Relaxed structures from a DFT study of gaseous SnH2Br2; name: dibromodihydridotin

They can include metastable forms and fragments. An ion may have rearranged or come apart. Learned potentials proposed many of the starting structures.

The neutral form of SnH2Br2 (2 Br, 2 H and 1 Sn atoms, singlet), relaxed in ωB97X-D3(BJ):
5
pbc="F F F"
Sn -0.134 0.018 0.182
H -1.749 -0.479 0.147
H 0.433 0.653 1.642
Br 0.184 1.706 -1.56
Br 1.267 -1.898 -0.411

The cation of SnH2Br2 (2 Br, 2 H and 1 Sn atoms, charge +1, doublet), relaxed in ωB97X-D3(BJ):
5
pbc="F F F"
Sn -0.165 0.498 -0.085
H -1.744 0.649 -0.615
H 0.971 1.687 0.215
Br 0.924 -1.501 -1.136
Br 0.014 -1.332 1.62

The anion of SnH2Br2 (2 Br, 2 H and 1 Sn atoms, charge -1, doublet), relaxed in ωB97X-D3(BJ):
5
pbc="F F F"
Sn -0.04 -0.208 -0.076
H -1.021 1.2 -0.285
H 1.329 0.305 0.846
Br -1.435 -1.223 2.005
Br 1.168 -0.073 -2.49
